Relaxed surfaces of AgCd3InSe4Te (Cm)

Miller indices refer to the conventional cell with roughly a = 14.4 Å, b = 4.3 Å, c = 10.7 Å, beta = 119.5°. A slab's termination, or an adsorbate's site, needn't be the most stable one. Unless it was free, the lattice is the bulk crystal's, which may come from another functional.

A (10-1) slab (3 Ag, 9 Cd, 3 In, 12 Se and 3 Te atoms), relaxed in r2SCAN+rVV10 with the first 12 atoms held:
30
Lattice="4.3627 0 0 0 13.1266 0 0 0 29.0995" pbc="T T F"
Ag 2.181 5.068 11.655
Se 2.181 10.184 12.322
Cd 0 8.661 12.768
Te 0 0.735 13.234
In 2.181 12.232 13.956
Se 2.181 4.29 14.201
Cd 0 3.081 14.951
Se 0 7.981 15.285
Cd 2.181 6.546 15.495
Se 2.181 11.579 16.406
Ag 0 10.146 16.777
Se 0 2.136 17.444
Se 0 5.129 7.346
Te 2.181 8.78 7.97
Cd 2.181 4.255 8.457
In 0 7.288 8.831
Se 0 12.238 8.904
Cd 2.181 11.049 9.696
Cd 0 1.275 10.205
Se 2.181 2.694 10.485
Se 0 6.51 11.311
Cd 2.181 0.683 17.868
Te 2.181 5.774 18.28
Cd 2.181 8.648 18.288
In 0 4.195 19.155
Se 0 9.233 19.574
Cd 0 11.758 19.965
Se 2.181 13.063 20.416
Ag 2.181 2.466 21.155
Se 0 3.706 21.595

A (010) slab (5 Ag, 15 Cd, 5 In, 20 Se and 5 Te atoms), relaxed in r2SCAN+rVV10:
50
Lattice="10.666 0 0 3.6545 12.6076 0 0 0 23.1253" pbc="T T F"
Se 6.277 4.984 6.782
Se 2.729 0.008 7.018
Se 9.792 2.633 6.997
Te 9.918 10.097 6.964
Se 2.799 7.577 7.128
Cd 7.359 2.777 7.692
In 4.014 5.429 7.731
Ag 0.31 0.486 7.769
Cd 7.212 10.339 7.794
Cd 10.953 7.669 7.856
Ag 6.832 6.012 9.142
Cd 3.502 0.863 9.307
Cd 10.337 3.692 9.285
In 10.897 11.35 9.255
Se 13.442 11.361 9.348
Se 6.205 1.17 9.418
Te 2.637 3.674 9.37
Se 9.553 6.212 9.411
Se 6.186 8.613 9.416
Cd 3.575 8.886 9.362
Cd 7.142 2.481 11.563
Se 9.758 2.493 11.563
Se 6.258 5.006 11.563
In 3.698 5.082 11.563
Cd 10.614 7.24 11.563
Se 2.659 7.494 11.563
Cd 6.879 9.972 11.563
Te 9.821 10.038 11.563
Se 6.224 12.521 11.563
Ag 14.212 12.577 11.563
Se 6.205 1.17 13.708
Se 9.553 6.212 13.715
Se 6.186 8.613 13.709
Cd 3.502 0.863 13.818
Te 2.637 3.674 13.755
Cd 10.337 3.692 13.84
Cd 3.575 8.886 13.763
Se 13.442 11.361 13.777
In 10.897 11.35 13.871
Ag 6.832 6.012 13.984
Cd 10.953 7.669 15.269
Cd 7.212 10.339 15.331
Ag 0.31 0.486 15.357
Cd 7.359 2.777 15.433
In 4.014 5.429 15.394
Se 2.799 7.577 15.998
Se 2.729 0.008 16.108
Se 9.792 2.633 16.128
Te 9.918 10.097 16.161
Se 6.277 4.984 16.343

A (10-1) slab (3 Ag, 9 Cd, 3 In, 12 Se and 3 Te atoms), relaxed in r2SCAN+rVV10 with the first 12 atoms held:
30
Lattice="4.3627 0 0 0 13.1266 0 0 0 29.3009" pbc="T T F"
Cd 2.181 3.583 11.857
Te 2.181 8.783 12.322
In 0 7.154 13.044
Se 0 12.338 13.289
Cd 2.181 11.129 14.039
Se 2.181 2.903 14.373
Cd 0 1.468 14.583
Se 0 6.501 15.494
Ag 2.181 5.068 15.866
Se 2.181 10.184 16.533
Cd 0 8.661 16.979
Te 0 0.735 17.444
Te 0 3.607 7.138
Se 2.181 7.211 8.07
In 2.181 2.537 8.42
Cd 0 6.161 8.898
Se 0 10.952 8.882
Cd 2.181 9.605 9.171
Se 2.181 1.287 10.571
Ag 0 12.778 10.625
Se 0 5.092 11.425
In 2.181 12.236 18.102
Se 2.181 4.052 18.388
Cd 2.181 6.48 19.091
Cd 0 2.98 19.377
Se 0 7.832 19.528
Ag 0 10.284 20.253
Se 2.181 11.594 20.618
Cd 2.181 0.943 21.464
Se 0 2.257 21.891

A (510) slab (5 Ag, 15 Cd, 5 In, 20 Se and 5 Te atoms), relaxed in r2SCAN+rVV10 with the first 10 atoms held:
50
Lattice="10.666 0 0 -3.5058 12.5973 0 0 0 23.4032" pbc="T T F"
Cd 6.721 1.28 11.575
In 0.154 3.805 11.566
Se 2.688 3.777 11.614
Ag 3.444 6.303 11.603
Se 6.106 6.322 11.57
Se 2.613 11.329 11.626
Cd 0.007 11.352 11.585
Te 9.673 1.234 11.655
Se -0.845 8.794 11.652
Cd 7.163 8.687 11.837
Se 2.703 3.801 6.821
Te 6.314 6.077 7.013
Se 2.733 11.353 6.984
Se -0.773 8.768 7.168
Se 9.821 1.194 7.267
Cd 0.406 3.428 7.8
In 7.492 8.407 7.76
Cd 7.245 0.924 7.885
Cd 3.606 5.944 7.862
Ag 0.331 11.049 7.89
Ag 3.256 2.819 9.169
In 0.161 0.032 9.341
Cd 3.132 10.233 9.254
Se 5.984 2.571 9.419
Cd 0.045 7.581 9.365
Se 2.697 0.147 9.489
Cd 7.078 4.936 9.543
Se -0.865 5.034 9.495
Se 2.632 7.652 9.499
Te 6.134 10.064 9.506
Se 2.697 7.839 13.684
Se 5.967 10.109 13.72
Se 2.616 0.012 13.786
Se 6.17 2.482 13.818
Cd 6.776 5.03 13.757
In 0.169 7.582 13.774
Cd 3.551 2.586 13.86
Te -0.952 4.998 13.874
Ag 3.24 10.555 14.083
Cd 7.064 12.454 14.116
Cd 3.643 6.034 15.247
Cd 7.067 8.462 15.337
Ag 7.415 0.825 15.395
In 0.463 11.143 15.406
Cd 0.398 3.154 15.632
Se 6.137 6.189 16.035
Se 2.831 3.741 16.115
Te -0.87 8.769 16.113
Se 9.835 1.045 16.274
Se 2.676 11.403 16.466

A (001) slab (2 Ag, 6 Cd, 2 In, 8 Se and 2 Te atoms), relaxed in r2SCAN+rVV10 with the first 10 atoms held:
20
Lattice="4.3627 0 0 -2.1813 7.2131 0 0 0 31.7639" pbc="T T F"
Te 0 5.228 11.388
In 2.181 4.594 13.054
Se 2.181 1.991 13.358
Cd 0 1.236 14.753
Se 2.181 5.874 15.242
Ag 0 5.129 16.522
Se 0 2.544 17.008
Cd 2.181 1.683 18.175
Se 0 6.389 18.866
Cd 2.181 6.07 20.253
Se 2.181 4.407 7.229
Ag 2.181 6.563 8.384
Cd 0 3.877 8.499
Se 0 1.461 9.673
Cd 2.181 0.855 10.949
Te 2.181 3.193 20.739
In 0 2.661 22.453
Se 0 0.009 22.712
Cd 0 6.012 23.592
Se 0 3.764 24.697

A (100) slab (2 Ag, 6 Cd, 2 In, 8 Se and 2 Te atoms), relaxed in r2SCAN+rVV10 with the first 8 atoms held:
20
Lattice="4.3627 0 0 0 10.666 0 0 0 25.717" pbc="T T F"
Cd 2.181 3.945 10.894
Te 2.181 0.993 10.986
Se 0 4.547 12.213
Cd 0 7.153 12.166
Se 2.181 8.005 13.504
Cd 2.181 10.664 13.718
Se 0 1.055 14.67
Ag 0 3.716 14.708
Se 0 0.688 7.064
Cd 0 3.093 7.803
Se 2.181 4.48 8.293
Ag 2.181 6.899 9.107
In 0 10.653 9.448
Se 0 8.08 9.745
Se 2.181 4.809 15.596
In 2.181 7.363 16.021
Cd 0 0.184 17.182
Cd 2.181 3.019 17.259
Te 0 8.033 17.615
Se 2.181 0.964 18.573
